Relaxed point defects in N5Ti4Mn2In2 (P-3m1)

Each is one defect in a periodic cell, named by the atoms that it adds and removes. Nearby atoms may have rearranged, and its site needn't be the most stable one. Unless it was free, the lattice is the bulk crystal's, which may come from another functional.

One In vacancy (In15Mn16N40Ti32, net moment 0.5 μB), relaxed in r2SCAN:
103
Lattice="6.0846 -5.2192 -0.0023 0 -10.4384 -0.0047 0 -20.8855 -19.7498" pbc="T T T"
Ti 4.565 -32.194 -18.529
Ti 0.002 -29.583 -18.528
Ti 3.043 -29.583 -18.529
Ti 1.524 -26.975 -18.526
Ti 4.566 -26.973 -18.528
Ti 0.002 -24.362 -18.525
Ti 3.045 -24.364 -18.527
Ti 1.522 -21.754 -18.526
N 4.566 -30.456 -17.328
N 0.002 -27.846 -17.326
N 3.045 -27.845 -17.326
N 1.523 -25.237 -17.326
N 4.565 -25.236 -17.325
N 0.002 -22.625 -17.323
N 3.043 -22.626 -17.323
N 1.524 -20.016 -17.322
Ti 1.523 -28.732 -16.134
Ti 4.563 -28.737 -16.135
Ti 0.002 -26.126 -16.133
Ti 3.042 -26.124 -16.132
Ti 1.526 -23.518 -16.133
Ti 4.566 -23.513 -16.132
Ti 0.002 -20.908 -16.129
Ti 3.047 -20.905 -16.13
N 1.523 -26.98 -14.906
N 4.571 -26.973 -14.902
N 0.002 -24.372 -14.912
N 3.038 -24.364 -14.906
N 1.518 -21.754 -14.899
N 4.566 -21.761 -14.904
N 0.002 -19.153 -14.902
N 3.051 -19.145 -14.904
Mn 1.508 -25.305 -13.765
Mn 4.554 -25.285 -13.771
Mn 0.002 -22.685 -13.785
Mn 3.035 -22.681 -13.764
Mn 1.535 -20.066 -13.769
Mn 4.58 -20.086 -13.762
Mn 0.002 -17.484 -13.753
Mn 3.054 -17.462 -13.761
In 4.594 -23.56 -11.365
In 1.474 -23.361 -11.398
In 3.042 -20.844 -11.372
In 1.495 -18.341 -11.362
In 4.614 -18.142 -11.396
In 0.002 -15.645 -11.353
In 3.047 -15.625 -11.37
In 0.002 -10.445 -9.874
In 3.042 -20.92 -8.388
In 1.474 -18.403 -8.363
In 4.594 -18.205 -8.397
In 0.002 -15.68 -8.404
In 3.047 -15.701 -8.385
In 4.614 -13.183 -8.361
In 1.495 -12.985 -8.394
Mn 3.034 -19.083 -5.997
Mn 1.508 -16.459 -5.996
Mn 4.553 -16.479 -5.99
Mn 3.054 -13.864 -5.995
Mn 0.002 -13.842 -6.003
Mn 1.536 -11.26 -5.988
Mn 4.58 -11.24 -5.994
Mn 0.002 -8.641 -5.972
N 3.037 -17.4 -4.855
N 1.523 -14.784 -4.855
N 4.571 -14.791 -4.86
N 0.002 -12.173 -4.855
N 3.051 -12.181 -4.852
N 1.518 -9.572 -4.857
N 4.566 -9.565 -4.853
N 0.002 -6.953 -4.844
Ti 3.042 -15.64 -3.629
Ti 1.523 -13.032 -3.627
Ti 4.563 -13.027 -3.626
Ti 0.002 -10.418 -3.628
Ti 3.047 -10.421 -3.626
Ti 1.526 -7.808 -3.624
Ti 4.565 -7.813 -3.624
Ti 0.002 -5.2 -3.623
N 4.565 -16.529 -2.437
N 3.046 -13.919 -2.436
N 1.524 -11.309 -2.434
N 4.566 -11.308 -2.433
N 0.002 -8.701 -2.433
N 3.043 -8.7 -2.433
N 1.523 -6.089 -2.431
N 0.002 -3.479 -2.43
Ti 4.566 -14.791 -1.233
Ti 3.043 -12.181 -1.232
Ti 1.522 -9.572 -1.231
Ti 4.565 -9.57 -1.232
Ti 0.002 -6.963 -1.232
Ti 3.045 -6.962 -1.23
Ti 1.524 -4.351 -1.23
Ti 0.002 -1.743 -1.228
N 4.566 -13.049 -0.007
N 0.002 -10.439 -0.006
N 3.044 -10.439 -0.006
N 1.523 -7.829 -0.005
N 4.566 -7.83 -0.005
N 0.002 -5.22 -0.003
N 3.044 -5.22 -0.003
N 1.523 -2.611 -0.002
